Relaxed structures from a DFT study of one He atom in hydrogenated amorphous carbon (a-C:H) with 36% H (modelled as C96H54)

They can include metastable forms, forms that only their symmetry keeps from distorting, and reference structures, such as a clean host or a free molecule. Many lattices were held, and may come from another functional. Learned potentials proposed many of the starting structures, and made any amorphous part.

A cell of the film with one added He (96 C, 54 H and 1 He atoms), relaxed in r2SCAN+rVV10:
151
Lattice="10.7473 0.3536 -0.4012 0.3643 10.5451 0.0131 -0.4098 0.0125 10.3852" pbc="T T T"
C 9.971 5.807 -0.063
H 1.183 2.847 0.002
C 7.703 5.816 0.247
C 3.367 7.912 0.167
C 0.417 7.992 0.197
C 9.773 10.343 0.171
H 3.518 2.214 0.314
H 5.828 2.457 0.321
C 6.386 5.501 0.255
C 8.068 8.332 0.372
H 1.205 4.965 0.464
H 10.54 1.606 0.571
H 3.821 3.922 0.627
H 2.606 6.024 0.754
C 10.291 8.078 0.755
C 6.654 8.754 0.779
C 5.447 6.588 0.882
C 9.713 1.038 1.018
H 8.835 1.699 0.974
C 8.262 6.942 1.038
C 9.253 9.123 0.991
C 9.776 6.727 1.127
H 3.236 8.254 1.2
H 6.68 9.73 1.28
H 4.633 6.092 1.421
C 6.188 7.625 1.778
H 4.199 1.327 2.205
C 7.51 7.116 2.298
C 8.881 9.342 2.431
C 9.994 0.81 2.523
C 10.302 6.291 2.475
H 1.653 1.845 2.562
H 3.531 3.694 2.719
H 0.36 5.207 2.812
H 4.865 9.075 2.791
H 7.417 6.197 2.889
H 9.81 1.781 3
C 5.528 8.233 3.028
H 5.83 2.821 3.141
C 9.333 10.393 3.137
C 1.765 0.954 3.192
H 10.591 3.862 3.222
C 8.033 8.25 3.163
C 0.702 0.14 3.337
C 4.374 1.233 3.284
H 5.098 0.423 3.417
H 4.45 5.8 3.35
H 8.043 3.797 3.473
H 7.776 2.016 3.565
H 4.927 7.514 3.594
C 3.947 3.669 3.734
C 9.997 6.712 3.735
He 2.309 7.482 3.691
C 4.993 2.542 3.795
C 6.733 8.671 3.84
C 3.046 0.901 4.021
C 4.655 4.957 3.998
H 1.188 9.802 3.981
H 1.86 3.339 4.123
C 10.08 3.93 4.173
C 9.057 7.773 4.159
C 8.734 3.916 4.298
C 7.683 1.38 4.428
C 8.645 10.731 4.417
H 3.475 10.437 4.472
C 2.779 3.328 4.721
C 10.691 6.156 4.906
C 5.568 5.027 4.968
H 6.153 5.932 5.138
C 6.819 9.207 5.05
C 2.936 1.891 5.24
C 5.454 2.466 5.261
H 2.253 5.285 5.267
C 9.2 8.512 5.287
H 0.814 1.47 5.386
C 10.65 4.635 5.383
C 6.751 1.657 5.533
C 8.205 9.656 5.49
C 8.35 4.2 5.671
H 5.956 9.393 5.688
H 6.374 0.682 5.783
C 2.477 4.367 5.819
H 0.448 8.843 5.785
C 5.738 3.872 5.901
C 1.689 1.507 6.041
C 10.561 8.488 5.954
C 4.272 1.831 6.074
C 0.304 6.709 6.23
H 4.465 0.764 6.265
C 9.47 4.569 6.342
H 10.098 10.802 6.316
H 1.817 0.5 6.476
C 7.17 3.786 6.516
C 1.209 3.961 6.576
H 3.658 5.854 6.732
C 7.378 2.265 6.888
C 3.455 4.81 6.957
C 8.213 10.091 7.035
C 1.503 2.507 7.136
H 5.264 6.656 7.126
C 4.76 4.034 7.154
H 7.392 5.746 7.244
C 8.87 1.831 7.328
C 9.543 10.863 7.261
C 4.241 2.581 7.441
C 0.776 6.288 7.478
H 8.3 9.113 7.521
C 9.834 2.72 7.663
C 7.158 4.76 7.672
C 9.623 4.249 7.817
C 1.166 4.916 7.795
C 7.073 10.756 7.822
C 6.477 1.542 7.927
C -0.001 8.425 7.862
C 2.811 2.462 7.988
C 5.699 4.815 8.203
C 5.347 6.313 8.164
C 10.38 9.889 8.16
C 0.537 2.109 8.304
C 2.606 4.833 8.31
H 2.775 1.441 8.407
C 0.567 7.228 8.426
H 6.445 10.078 8.383
H 0.739 1.063 8.57
C 5.147 2.01 8.576
C 8.307 4.431 8.637
H 6.214 6.851 8.558
H 4.702 1.065 8.919
C 0.215 4.401 8.898
H 8.118 3.421 9.025
C 4.17 6.655 8.996
C 2.523 3.442 9.081
C 3.003 6.014 9.124
H 5.784 8.691 9.053
C 0.996 3.15 9.353
C 5.733 4.301 9.666
H 7.804 8.297 9.671
C 10.577 9.821 9.689
H 6.707 3.847 9.771
C 8.408 5.316 9.84
C 4.949 2.99 9.857
C 0.716 6.885 9.853
H 2.64 8.733 9.878
H 8.569 10.651 9.861
C 5.26 8.756 10.007
H 4.647 9.663 9.973
C 0.12 5.396 10.089
C 3.465 3.16 10.236
C 2.191 6.666 10.235
C 4.376 7.54 10.179
H 0.713 10.079 10.348

A cell of the film with one added He (96 C, 54 H and 1 He atoms), relaxed in r2SCAN+rVV10:
151
Lattice="10.7473 0.3536 -0.4012 0.3643 10.5451 0.0131 -0.4098 0.0125 10.3852" pbc="T T T"
C 9.971 5.807 -0.063
H 1.183 2.846 0.001
C 7.703 5.815 0.248
C 3.366 7.91 0.168
C 0.416 7.992 0.197
C 9.773 10.343 0.171
H 3.518 2.212 0.312
H 5.828 2.455 0.321
C 6.386 5.5 0.256
C 8.067 8.331 0.372
H 1.205 4.964 0.464
H 10.539 1.605 0.572
H 3.82 3.921 0.626
H 2.605 6.023 0.755
C 10.29 8.078 0.754
C 6.654 8.753 0.779
C 5.447 6.587 0.883
C 9.714 1.036 1.019
H 8.835 1.697 0.979
C 8.262 6.941 1.039
C 9.252 9.122 0.99
C 9.777 6.727 1.127
H 3.234 8.25 1.202
H 6.68 9.729 1.281
H 4.633 6.09 1.422
C 6.187 7.624 1.779
H 4.199 1.332 2.203
C 7.51 7.115 2.299
C 8.881 9.341 2.432
C 9.998 0.805 2.523
C 10.304 6.293 2.474
H 1.643 1.851 2.577
H 3.532 3.698 2.719
H 0.363 5.21 2.812
H 4.87 9.081 2.786
H 7.416 6.197 2.89
H 9.819 1.775 3.003
C 5.526 8.236 3.027
H 5.831 2.825 3.141
C 9.335 10.391 3.138
C 1.765 0.953 3.194
H 10.59 3.864 3.221
C 8.032 8.249 3.164
C 0.707 0.131 3.331
C 4.375 1.237 3.282
H 5.1 0.427 3.413
H 4.445 5.805 3.356
H 8.042 3.797 3.473
H 7.778 2.015 3.564
H 4.918 7.522 3.592
C 3.947 3.672 3.734
C 9.999 6.714 3.734
C 4.994 2.545 3.795
C 6.732 8.671 3.841
C 3.048 0.902 4.02
C 4.653 4.96 4
H 1.199 9.782 3.961
H 1.861 3.341 4.123
C 10.079 3.932 4.172
C 9.056 7.772 4.16
C 8.734 3.917 4.298
C 7.684 1.379 4.428
C 8.646 10.73 4.417
H 3.48 10.438 4.47
C 2.78 3.329 4.72
C 10.693 6.157 4.905
C 5.567 5.029 4.97
H 6.149 5.936 5.143
C 6.818 9.207 5.051
C 2.937 1.892 5.239
C 5.454 2.467 5.26
H 2.254 5.286 5.267
C 9.2 8.511 5.288
H 0.814 1.471 5.383
C 10.65 4.636 5.382
C 6.752 1.657 5.532
C 8.205 9.655 5.49
C 8.351 4.201 5.671
H 5.956 9.394 5.689
H 6.374 0.683 5.782
C 2.478 4.367 5.819
H 0.446 8.845 5.784
C 5.738 3.873 5.9
C 1.689 1.507 6.039
C 10.561 8.489 5.954
C 4.273 1.832 6.073
C 0.306 6.71 6.23
H 4.466 0.765 6.263
C 9.47 4.57 6.342
H 10.098 10.802 6.315
He 3.216 8.449 6.425
H 1.816 0.501 6.474
C 7.17 3.787 6.516
C 1.209 3.962 6.575
H 3.659 5.853 6.733
C 7.378 2.265 6.888
C 3.456 4.81 6.957
C 8.213 10.091 7.035
C 1.502 2.507 7.135
H 5.265 6.657 7.128
C 4.761 4.034 7.155
H 7.392 5.746 7.245
C 8.87 1.831 7.327
C 9.543 10.864 7.261
C 4.241 2.581 7.441
C 0.777 6.288 7.478
H 8.3 9.113 7.522
C 9.834 2.72 7.662
C 7.158 4.76 7.672
C 9.623 4.249 7.816
C 1.166 4.917 7.795
C 7.073 10.755 7.821
C 6.477 1.542 7.926
C 0 8.425 7.862
C 2.811 2.461 7.986
C 5.699 4.815 8.204
C 5.347 6.313 8.166
C 10.381 9.89 8.16
C 0.537 2.109 8.303
C 2.606 4.832 8.31
H 2.774 1.44 8.405
C 0.567 7.229 8.426
H 6.445 10.078 8.382
H 0.739 1.063 8.568
C 5.147 2.01 8.576
C 8.307 4.431 8.637
H 6.213 6.85 8.561
H 4.702 1.065 8.918
C 0.215 4.401 8.897
H 8.119 3.421 9.025
C 4.17 6.653 8.998
C 2.523 3.441 9.081
C 3.003 6.013 9.125
H 5.782 8.692 9.053
C 0.995 3.149 9.352
C 5.733 4.3 9.666
H 7.802 8.296 9.671
C 10.576 9.821 9.689
H 6.707 3.846 9.772
C 8.407 5.315 9.841
C 4.948 2.989 9.856
C 0.716 6.884 9.853
H 2.639 8.732 9.881
H 8.569 10.652 9.862
C 5.259 8.755 10.008
H 4.645 9.663 9.976
C 0.12 5.395 10.089
C 3.465 3.159 10.235
C 2.19 6.665 10.236
C 4.376 7.539 10.181
H 0.712 10.079 10.349

A cell of the film with one added He (96 C, 54 H and 1 He atoms), relaxed in r2SCAN+rVV10:
151
Lattice="10.7473 0.3536 -0.4012 0.3643 10.5451 0.0131 -0.4098 0.0125 10.3852" pbc="T T T"
C 9.972 5.807 -0.062
H 1.185 2.849 0.004
C 7.705 5.816 0.247
C 3.368 7.909 0.159
C 0.417 7.991 0.198
C 9.771 10.342 0.174
H 3.519 2.257 0.344
H 5.826 2.462 0.325
C 6.388 5.501 0.254
C 8.07 8.331 0.372
H 1.206 4.965 0.464
He 2.875 0.193 0.618
H 10.545 1.6 0.576
H 3.834 3.967 0.608
H 2.608 6.022 0.751
C 10.291 8.077 0.756
C 6.655 8.752 0.774
C 5.447 6.586 0.88
C 9.716 1.034 1.022
H 8.841 1.699 0.98
C 8.263 6.941 1.039
C 9.253 9.121 0.992
C 9.777 6.726 1.129
H 3.231 8.256 1.19
H 6.677 9.73 1.273
H 4.634 6.09 1.42
C 6.187 7.625 1.775
H 4.196 1.34 2.208
C 7.508 7.115 2.298
C 8.879 9.339 2.433
C 9.997 0.803 2.527
C 10.303 6.291 2.476
H 1.636 1.85 2.592
H 3.533 3.694 2.72
H 0.362 5.209 2.814
H 4.87 9.084 2.78
H 7.413 6.196 2.888
H 9.817 1.774 3.006
C 5.524 8.237 3.022
H 5.83 2.821 3.145
C 9.332 10.389 3.14
C 1.761 0.951 3.206
H 10.591 3.861 3.222
C 8.029 8.248 3.164
C 0.705 0.127 3.339
C 4.372 1.237 3.285
H 5.097 0.425 3.41
H 4.447 5.802 3.355
H 8.043 3.795 3.473
H 7.778 2.014 3.568
H 4.913 7.525 3.585
C 3.947 3.669 3.736
C 9.996 6.712 3.735
C 4.994 2.542 3.799
C 6.729 8.67 3.84
C 3.047 0.9 4.026
C 4.654 4.958 4.001
H 1.196 9.774 3.963
H 1.861 3.337 4.125
C 10.08 3.929 4.172
C 9.052 7.77 4.16
C 8.735 3.915 4.298
C 7.683 1.378 4.431
C 8.643 10.728 4.419
H 3.481 10.436 4.477
C 2.779 3.327 4.722
C 10.69 6.155 4.906
C 5.568 5.026 4.97
H 6.151 5.932 5.142
C 6.814 9.205 5.05
C 2.937 1.89 5.244
C 5.454 2.465 5.263
H 2.253 5.284 5.266
C 9.195 8.509 5.289
H 0.815 1.468 5.39
C 10.65 4.634 5.383
C 6.751 1.655 5.535
C 8.201 9.653 5.491
C 8.351 4.198 5.671
H 5.951 9.392 5.688
H 6.374 0.682 5.786
C 2.477 4.366 5.819
H 0.442 8.842 5.784
C 5.739 3.871 5.902
C 1.691 1.506 6.045
C 10.557 8.487 5.955
C 4.273 1.831 6.077
C 0.302 6.708 6.23
H 4.466 0.764 6.268
C 9.471 4.567 6.342
H 10.094 10.8 6.316
H 1.82 0.499 6.48
C 7.171 3.785 6.517
C 1.209 3.96 6.576
H 3.659 5.853 6.73
C 7.378 2.264 6.89
C 3.456 4.809 6.956
C 8.209 10.09 7.036
C 1.504 2.506 7.139
H 5.266 6.654 7.123
C 4.761 4.034 7.155
H 7.394 5.745 7.243
C 8.869 1.83 7.33
C 9.54 10.862 7.262
C 4.241 2.582 7.444
C 0.774 6.287 7.478
H 8.296 9.112 7.523
C 9.834 2.718 7.665
C 7.16 4.759 7.671
C 9.624 4.248 7.817
C 1.165 4.916 7.794
C 7.07 10.756 7.824
C 6.476 1.543 7.93
C -0.005 8.423 7.862
C 2.812 2.462 7.991
C 5.701 4.814 8.202
C 5.348 6.311 8.162
C 10.376 9.888 8.16
C 0.538 2.108 8.306
C 2.605 4.833 8.308
H 2.776 1.442 8.412
C 0.565 7.228 8.426
H 6.442 10.078 8.384
H 0.741 1.063 8.572
C 5.147 2.012 8.58
C 8.308 4.431 8.636
H 6.215 6.848 8.556
H 4.702 1.068 8.925
C 0.216 4.401 8.898
H 8.119 3.422 9.025
C 4.171 6.651 8.993
H 5.799 8.669 9.048
C 2.524 3.446 9.082
C 3.003 6.013 9.12
C 0.997 3.151 9.354
C 5.738 4.302 9.665
H 7.808 8.295 9.671
C 10.572 9.82 9.689
H 6.711 3.847 9.77
C 8.409 5.316 9.84
C 4.95 2.996 9.858
C 0.716 6.884 9.853
H 2.641 8.721 9.863
H 4.66 9.656 9.945
H 8.566 10.652 9.867
C 5.267 8.747 9.997
C 0.121 5.395 10.09
C 3.468 3.183 10.238
C 2.192 6.664 10.232
C 4.378 7.536 10.175
H 0.705 10.079 10.345

A cell of the film with one added He (96 C, 54 H and 1 He atoms), relaxed in r2SCAN+rVV10:
151
Lattice="10.7473 0.3536 -0.4012 0.3643 10.5451 0.0131 -0.4098 0.0125 10.3852" pbc="T T T"
C 9.97 5.817 -0.072
H 1.187 2.846 0.004
C 7.703 5.823 0.239
C 3.368 7.91 0.169
C 0.42 7.991 0.198
C 9.772 10.334 0.165
H 3.521 2.212 0.313
H 5.831 2.456 0.32
C 6.388 5.502 0.254
C 8.069 8.332 0.373
H 1.201 4.966 0.469
H 10.484 1.633 0.555
H 3.823 3.921 0.627
H 2.607 6.021 0.755
C 10.293 8.077 0.754
C 6.655 8.753 0.78
C 5.448 6.586 0.884
C 9.69 1.027 1.013
H 8.784 1.645 0.987
C 8.262 6.943 1.038
C 9.253 9.119 0.989
C 9.777 6.727 1.125
H 3.237 8.249 1.204
H 6.681 9.729 1.282
H 4.634 6.09 1.422
He 9.037 3.688 1.584
C 6.188 7.624 1.779
H 4.199 1.332 2.202
C 7.511 7.114 2.298
C 8.883 9.339 2.431
C 9.995 0.804 2.514
C 10.304 6.289 2.473
H 1.638 1.863 2.584
H 3.532 3.698 2.719
H 0.36 5.203 2.81
H 4.874 9.082 2.786
H 7.418 6.195 2.889
H 9.816 1.777 2.99
C 5.528 8.236 3.028
H 5.83 2.824 3.14
C 9.336 10.39 3.136
C 1.762 0.959 3.192
H 10.593 3.862 3.233
C 8.034 8.247 3.163
C 0.707 0.132 3.318
C 4.373 1.237 3.281
H 5.097 0.426 3.414
H 4.448 5.804 3.355
H 8.028 3.798 3.496
H 7.779 2.015 3.562
H 4.918 7.524 3.593
C 3.948 3.672 3.735
C 10 6.712 3.733
C 4.994 2.544 3.795
C 6.735 8.67 3.841
H 1.201 9.776 3.937
C 3.045 0.904 4.018
C 4.655 4.96 4
H 1.861 3.343 4.124
C 10.077 3.932 4.179
C 9.059 7.771 4.159
C 8.732 3.919 4.308
C 7.686 1.379 4.426
C 8.648 10.73 4.415
H 3.474 10.439 4.466
C 2.78 3.33 4.721
C 10.694 6.156 4.906
C 5.569 5.028 4.969
H 6.152 5.934 5.142
C 6.822 9.206 5.051
C 2.937 1.892 5.239
C 5.456 2.467 5.26
H 2.254 5.286 5.268
C 9.203 8.511 5.286
H 0.814 1.47 5.384
C 10.65 4.636 5.387
C 6.754 1.657 5.531
C 8.209 9.655 5.489
C 8.353 4.203 5.679
H 5.959 9.392 5.69
H 6.377 0.683 5.782
C 2.478 4.367 5.82
H 0.45 8.844 5.783
C 5.74 3.872 5.9
C 1.69 1.507 6.04
C 10.564 8.488 5.953
C 4.273 1.831 6.072
C 0.308 6.709 6.23
H 4.466 0.765 6.262
C 9.473 4.572 6.348
H 10.101 10.804 6.316
H 1.818 0.5 6.474
C 7.171 3.786 6.518
C 1.21 3.961 6.577
H 3.66 5.854 6.732
C 7.38 2.265 6.888
C 3.457 4.81 6.957
C 8.216 10.091 7.035
C 1.503 2.507 7.137
H 5.263 6.656 7.125
C 4.761 4.034 7.154
H 7.39 5.745 7.242
C 8.871 1.832 7.329
C 9.546 10.864 7.261
C 4.242 2.581 7.441
C 0.779 6.288 7.478
H 8.303 9.113 7.521
C 9.835 2.721 7.666
C 7.158 4.759 7.672
C 9.625 4.25 7.82
C 1.168 4.916 7.796
C 7.075 10.755 7.821
C 6.478 1.541 7.926
C 0.003 8.425 7.862
C 2.812 2.461 7.987
C 5.699 4.815 8.203
C 5.347 6.314 8.163
C 10.385 9.89 8.16
C 0.539 2.109 8.305
C 2.608 4.832 8.311
H 2.776 1.44 8.407
C 0.57 7.229 8.426
H 6.447 10.077 8.381
H 0.74 1.064 8.571
C 5.149 2.01 8.575
C 8.308 4.437 8.635
H 6.215 6.852 8.555
H 4.703 1.065 8.919
C 0.218 4.401 8.9
H 8.121 3.431 9.035
C 4.171 6.655 8.997
C 2.525 3.442 9.082
C 3.005 6.013 9.125
H 5.786 8.691 9.054
C 0.998 3.15 9.354
C 5.734 4.302 9.665
H 7.803 8.295 9.671
C 10.58 9.819 9.69
H 6.709 3.848 9.771
C 8.406 5.334 9.827
C 4.951 2.99 9.856
C 0.72 6.884 9.853
H 2.641 8.731 9.882
H 8.57 10.637 9.85
C 5.261 8.755 10.008
H 4.648 9.663 9.975
C 0.121 5.397 10.089
C 3.467 3.159 10.235
C 2.193 6.665 10.236
C 4.378 7.539 10.181
H 0.714 10.079 10.352

A cell of the film with one added He (96 C, 54 H and 1 He atoms), relaxed in r2SCAN+rVV10:
151
Lattice="10.7473 0.3536 -0.4012 0.3643 10.5451 0.0131 -0.4098 0.0125 10.3852" pbc="T T T"
C 9.963 5.805 -0.071
H 1.173 2.846 -0.007
C 6.378 5.5 0.244
C 7.695 5.816 0.238
C 3.356 7.907 0.163
C 0.407 7.988 0.188
C 9.773 10.344 0.171
H 3.508 2.221 0.308
H 5.81 2.475 0.312
C 8.06 8.33 0.368
H 1.196 4.961 0.455
H 10.602 1.56 0.585
H 3.807 3.931 0.615
H 2.595 6.017 0.744
C 10.283 8.075 0.747
C 6.644 8.744 0.776
C 5.437 6.581 0.875
C 9.744 1.03 1.019
H 8.902 1.731 0.957
C 8.255 6.939 1.032
C 9.246 9.121 0.986
C 9.769 6.725 1.12
H 3.224 8.243 1.198
H 6.666 9.711 1.286
H 4.624 6.081 1.411
He 6.787 1.187 1.658
C 6.178 7.615 1.772
H 4.193 1.318 2.202
C 7.502 7.109 2.292
C 8.876 9.336 2.429
C 10.002 0.794 2.528
C 10.297 6.292 2.467
H 1.64 1.834 2.58
H 3.525 3.685 2.711
H 0.357 5.211 2.805
H 4.859 9.072 2.776
H 7.413 6.19 2.883
H 9.825 1.765 3.008
C 5.516 8.228 3.02
H 5.825 2.82 3.14
C 9.333 10.383 3.138
C 1.765 0.936 3.198
H 10.581 3.865 3.211
C 8.022 8.244 3.158
C 0.708 0.114 3.34
C 4.371 1.227 3.282
H 4.436 5.795 3.343
H 5.096 0.417 3.414
H 8.033 3.803 3.462
H 7.8 2.026 3.583
H 4.908 7.515 3.586
C 3.94 3.662 3.727
C 9.988 6.711 3.727
C 4.988 2.537 3.791
C 6.721 8.666 3.833
C 3.047 0.892 4.022
C 4.644 4.952 3.99
H 1.199 9.766 3.969
H 1.853 3.33 4.116
C 10.07 3.931 4.162
C 9.044 7.766 4.155
C 8.725 3.92 4.288
C 7.687 1.377 4.433
C 8.639 10.724 4.415
H 3.482 10.43 4.477
C 2.772 3.322 4.713
C 10.684 6.154 4.897
C 5.558 5.023 4.959
C 6.806 9.203 5.043
H 6.14 5.931 5.13
C 2.931 1.886 5.237
C 5.448 2.462 5.256
H 2.245 5.279 5.254
C 9.186 8.504 5.284
H 0.809 1.465 5.378
C 10.642 4.633 5.374
C 6.746 1.653 5.531
C 8.192 9.649 5.486
C 8.342 4.199 5.662
H 5.943 9.388 5.681
H 6.369 0.679 5.78
C 2.469 4.363 5.809
H 0.43 8.842 5.776
C 5.73 3.87 5.892
C 10.548 8.485 5.947
C 1.683 1.503 6.035
C 4.266 1.829 6.071
C 0.295 6.707 6.222
H 4.46 0.763 6.265
C 9.462 4.566 6.333
H 10.084 10.799 6.309
H 1.809 0.497 6.472
C 7.162 3.786 6.509
C 1.2 3.958 6.567
H 3.648 5.853 6.721
C 7.369 2.264 6.886
C 3.446 4.809 6.947
C 8.2 10.088 7.031
C 1.494 2.505 7.129
C 4.752 4.035 7.146
H 5.252 6.661 7.116
H 7.385 5.747 7.233
C 8.86 1.829 7.324
C 9.531 10.86 7.255
C 4.232 2.582 7.435
C 0.766 6.286 7.469
H 8.286 9.111 7.519
C 9.825 2.717 7.656
C 7.15 4.762 7.662
C 9.614 4.247 7.808
C 1.156 4.915 7.785
C 7.062 10.756 7.821
C 6.467 1.543 7.925
C -0.013 8.421 7.854
C 2.802 2.462 7.98
C 5.69 4.819 8.192
C 5.337 6.317 8.154
C 10.368 9.886 8.152
C 0.528 2.107 8.296
C 2.596 4.832 8.3
H 2.766 1.441 8.401
C 0.556 7.226 8.418
H 6.437 10.079 8.385
H 6.203 6.855 8.548
H 0.73 1.062 8.562
C 5.137 2.013 8.572
C 8.297 4.432 8.627
H 4.691 1.069 8.917
C 0.205 4.399 8.888
H 8.107 3.422 9.015
C 4.16 6.655 8.988
H 5.767 8.699 9.05
C 2.512 3.443 9.072
C 2.993 6.013 9.114
C 0.986 3.149 9.344
C 5.723 4.305 9.653
H 7.794 8.295 9.666
C 10.568 9.816 9.68
C 4.935 2.998 9.847
H 6.696 3.847 9.758
C 8.399 5.315 9.831
C 0.706 6.881 9.845
H 2.629 8.73 9.878
H 8.567 10.665 9.869
C 5.248 8.754 10.007
H 4.633 9.661 9.984
C 0.111 5.393 10.081
C 3.453 3.166 10.226
C 2.18 6.662 10.227
C 4.365 7.536 10.174
H 0.707 10.071 10.335

A cell of the film with one added He (96 C, 54 H and 1 He atoms), relaxed in r2SCAN+rVV10:
151
Lattice="10.7473 0.3536 -0.4012 0.3643 10.5451 0.0131 -0.4098 0.0125 10.3852" pbc="T T T"
C 9.986 5.807 -0.058
H 1.188 2.852 0.009
C 7.717 5.815 0.249
C 3.392 7.921 0.151
C 0.428 7.995 0.202
C 9.783 10.343 0.179
H 3.508 2.258 0.343
H 5.829 2.468 0.33
C 6.401 5.498 0.256
C 8.092 8.328 0.371
H 1.222 4.968 0.464
He 4.804 0.555 0.642
H 10.553 1.603 0.584
H 3.834 3.967 0.612
H 2.62 6.043 0.759
C 10.307 8.078 0.763
C 6.671 8.744 0.752
C 5.459 6.582 0.877
C 9.724 1.036 1.028
H 8.847 1.7 0.985
C 8.277 6.941 1.041
C 9.267 9.121 0.998
C 9.791 6.726 1.133
H 3.264 8.271 1.182
H 6.686 9.726 1.239
H 4.645 6.089 1.419
C 6.198 7.628 1.764
H 4.113 1.446 2.227
C 7.516 7.118 2.296
C 8.886 9.341 2.436
C 10.002 0.803 2.533
C 10.312 6.291 2.481
H 1.63 1.853 2.612
H 3.539 3.714 2.732
H 0.373 5.21 2.823
H 4.885 9.098 2.76
H 7.416 6.2 2.887
H 9.825 1.774 3.013
C 5.533 8.249 3.007
C 9.335 10.392 3.143
C 1.761 0.948 3.218
H 5.83 2.832 3.153
H 10.594 3.863 3.225
C 8.035 8.25 3.163
C 0.708 0.12 3.343
H 5.074 0.45 3.316
C 4.35 1.271 3.276
H 4.452 5.818 3.374
H 8.047 3.796 3.477
H 7.778 2.016 3.57
H 4.912 7.541 3.567
C 3.951 3.685 3.749
C 10 6.713 3.739
C 4.994 2.555 3.808
C 6.734 8.676 3.833
C 3.048 0.908 4.036
C 4.658 4.972 4.017
H 1.199 9.762 3.96
H 1.864 3.345 4.129
C 10.084 3.93 4.176
C 9.056 7.771 4.162
C 8.739 3.915 4.302
C 7.683 1.379 4.433
C 8.645 10.73 4.421
H 3.5 10.445 4.485
C 2.781 3.335 4.729
C 10.692 6.156 4.911
C 5.577 5.032 4.982
C 6.815 9.21 5.045
H 6.167 5.934 5.154
C 2.938 1.897 5.25
C 5.456 2.469 5.269
H 2.254 5.289 5.275
C 9.197 8.51 5.291
H 0.816 1.473 5.395
C 10.653 4.635 5.387
C 6.753 1.656 5.538
C 8.203 9.655 5.492
C 8.355 4.198 5.675
H 5.95 9.4 5.678
H 6.374 0.683 5.788
C 2.479 4.37 5.826
H 0.442 8.843 5.788
C 5.744 3.873 5.909
C 1.692 1.51 6.05
C 10.557 8.488 5.958
C 4.274 1.834 6.082
C 0.303 6.709 6.235
H 4.466 0.767 6.27
C 9.475 4.567 6.346
H 10.096 10.8 6.319
H 1.821 0.503 6.483
C 7.176 3.783 6.522
C 1.211 3.962 6.581
H 3.663 5.853 6.736
C 7.382 2.263 6.894
C 3.459 4.81 6.961
C 8.211 10.09 7.039
C 1.506 2.509 7.145
H 5.275 6.64 7.121
C 4.764 4.032 7.16
H 7.399 5.741 7.249
C 8.873 1.83 7.333
C 9.542 10.862 7.266
C 4.244 2.583 7.448
C 0.778 6.289 7.481
H 8.298 9.112 7.525
C 9.838 2.718 7.669
C 7.166 4.755 7.677
C 9.629 4.248 7.82
C 1.168 4.918 7.798
C 7.071 10.755 7.827
C 6.479 1.543 7.933
C -0.001 8.425 7.866
C 2.815 2.464 7.996
C 5.707 4.807 8.206
C 5.354 6.299 8.159
C 10.381 9.889 8.164
C 0.542 2.109 8.312
C 2.607 4.833 8.312
H 2.779 1.444 8.418
C 0.572 7.231 8.428
H 6.441 10.077 8.386
H 0.745 1.065 8.578
C 5.15 2.013 8.582
C 8.316 4.43 8.642
H 6.222 6.832 8.553
H 4.703 1.067 8.915
C 0.22 4.403 8.901
H 8.129 3.421 9.033
C 4.179 6.639 8.99
H 5.875 8.569 9.029
C 2.526 3.448 9.085
C 3.008 6.011 9.123
C 1 3.153 9.358
C 5.744 4.299 9.668
H 7.843 8.288 9.672
C 10.584 9.823 9.693
H 6.716 3.84 9.773
C 8.421 5.315 9.844
H 4.716 9.609 9.818
C 4.951 2.995 9.863
C 0.727 6.89 9.855
H 2.672 8.738 9.855
H 8.576 10.652 9.872
C 5.312 8.705 9.953
C 0.133 5.399 10.092
C 3.469 3.184 10.242
C 2.204 6.676 10.233
C 4.397 7.525 10.164
H 0.72 10.082 10.348
